Relaxed surfaces of MoTi3Ga2 (P-3m1)

Miller indices refer to the conventional cell with roughly a = 4.4 Å, c = 5.4 Å. A slab's termination, or an adsorbate's site, needn't be the most stable one. Unless it was free, the lattice is the bulk crystal's, which may come from another functional.

A (0001) slab (6 Ga, 3 Mo and 9 Ti atoms), relaxed in PBEsol with the first 6 atoms held:
18
Lattice="4.4146 0 0 -2.2073 3.8232 0 0 0 29.7822" pbc="T T F"
Ga 0 2.549 12.753
Ti 2.207 1.274 13.297
Mo 0 0 14.328
Ti 0 2.549 15.359
Ga 2.207 1.274 15.903
Ti 0 0 17.029
Ga 0 2.549 7.448
Ti 2.207 1.274 7.833
Mo 0 0 8.951
Ti 0 2.549 9.991
Ga 2.207 1.274 10.454
Ti 0 0 11.643
Ga 0 2.549 18.113
Ti 2.207 1.274 18.724
Mo 0 0 19.727
Ti 0 2.549 20.715
Ga 2.207 1.274 21.478
Ti 0 0 22.214

A (0001) slab (12 Ga, 6 Mo and 18 Ti atoms), relaxed in PBEsol:
36
Lattice="4.4146 0 0 0 7.6463 0 0 0 30.909" pbc="T T F"
Ti 0 0.039 7.588
Ga 0 2.518 8.412
Ga 2.207 6.396 8.407
Ti 2.207 1.345 9.028
Ti 0 5.055 9.013
Mo 2.207 3.844 10.108
Mo 0 7.638 10.068
Ti 0 2.577 11.049
Ti 2.207 6.326 11.071
Ga 2.207 1.257 11.635
Ga 0 5.101 11.637
Ti 0 0.008 12.741
Ti 2.207 3.815 12.771
Ga 0 2.547 13.865
Ga 2.207 6.374 13.868
Ti 2.207 1.273 14.431
Ti 0 5.101 14.427
Mo 0 0.001 15.455
Mo 2.207 3.823 15.454
Ti 0 2.55 16.478
Ti 2.207 6.369 16.482
Ga 2.207 1.276 17.044
Ga 0 5.095 17.041
Ti 0 0.009 18.138
Ti 2.207 3.815 18.168
Ga 0 2.566 19.274
Ga 2.207 6.368 19.272
Ti 0 5.143 19.838
Ti 2.207 1.246 19.86
Mo 2.207 3.831 20.841
Mo 0 7.626 20.801
Ti 0 2.478 21.881
Ti 2.207 6.414 21.896
Ga 2.207 1.305 22.497
Ga 0 5.074 22.502
Ti 2.207 3.785 23.321

A (11-20) slab (10 Ga, 5 Mo and 15 Ti atoms), relaxed in PBEsol:
30
Lattice="5.403 0 0 0 7.6463 0 0 0 23.5292" pbc="T T F"
Ga 1.552 2.466 7.2
Ga 3.851 5.18 7.2
Ti 2.701 0 7.428
Ti 4.309 2.547 7.369
Ti 1.094 5.099 7.369
Mo 0 0 7.525
Ti 1.041 1.285 9.535
Mo 0 3.823 9.531
Ti 2.701 3.823 9.507
Ti 4.362 6.361 9.535
Ga 3.83 1.282 9.593
Ga 1.573 6.364 9.593
Mo 0 0 11.765
Ti 2.701 0 11.765
Ga 1.601 2.534 11.765
Ti 4.385 2.581 11.765
Ti 1.018 5.065 11.765
Ga 3.802 5.113 11.765
Ga 3.83 1.282 13.936
Ga 1.573 6.364 13.936
Ti 1.041 1.285 13.994
Mo 0 3.823 13.998
Ti 2.701 3.823 14.022
Ti 4.362 6.361 13.994
Mo 0 0 16.005
Ti 2.701 0 16.101
Ti 4.309 2.547 16.16
Ti 1.094 5.099 16.16
Ga 1.552 2.466 16.329
Ga 3.851 5.18 16.329

A (01-12) slab (10 Ga, 5 Mo and 15 Ti atoms), relaxed in PBEsol:
30
Lattice="4.4146 0 0 0 9.3626 0 0 0 23.8946" pbc="T T F"
Ga 2.207 3.263 7.258
Ti 0 7.734 7.416
Ti 0 1.571 7.536
Ga 2.207 9.235 7.596
Ti 0 4.623 7.694
Mo 2.207 6.171 7.717
Ti 2.207 1.613 9.624
Ga 0 6.371 9.629
Mo 0 0.011 9.702
Ti 2.207 4.672 9.757
Ti 2.207 7.759 9.813
Ga 0 2.997 9.901
Ga 2.207 0.114 11.774
Mo 2.207 3.122 11.947
Ti 0 4.74 11.857
Ti 0 7.804 11.947
Ti 0 1.505 12.038
Ga 2.207 6.131 12.121
Ga 0 3.247 13.994
Ti 2.207 1.573 14.137
Ti 2.207 7.848 14.082
Mo 0 6.234 14.193
Ti 2.207 4.631 14.27
Ga 0 9.236 14.266
Mo 2.207 0.073 16.178
Ti 0 1.622 16.201
Ga 2.207 6.372 16.299
Ti 0 4.674 16.359
Ti 0 7.874 16.479
Ga 2.207 2.982 16.636

A (10-10) slab (8 Ga, 4 Mo and 12 Ti atoms), relaxed in PBEsol:
24
Lattice="4.4146 0 0 0 5.403 0 0 0 28.7183" pbc="T T F"
Ga 0 1.785 7.385
Ti 0 4.503 7.382
Ti 2.207 2.777 8.547
Mo 2.207 5.361 8.663
Ti 0 0.958 9.887
Ga 0 3.747 9.886
Ga 2.207 1.609 11.151
Ti 2.207 4.387 11.181
Ti 0 2.696 12.449
Mo 0 5.401 12.455
Ti 2.207 1.041 13.708
Ga 2.207 3.836 13.725
Ga 0 1.567 14.994
Ti 0 4.362 15.01
Mo 2.207 0.002 16.264
Ti 2.207 2.707 16.27
Ti 0 1.016 17.537
Ga 0 3.794 17.567
Ga 2.207 1.656 18.832
Ti 2.207 4.445 18.831
Mo 0 0.042 20.055
Ti 0 2.626 20.172
Ti 2.207 0.9 21.336
Ga 2.207 3.618 21.333
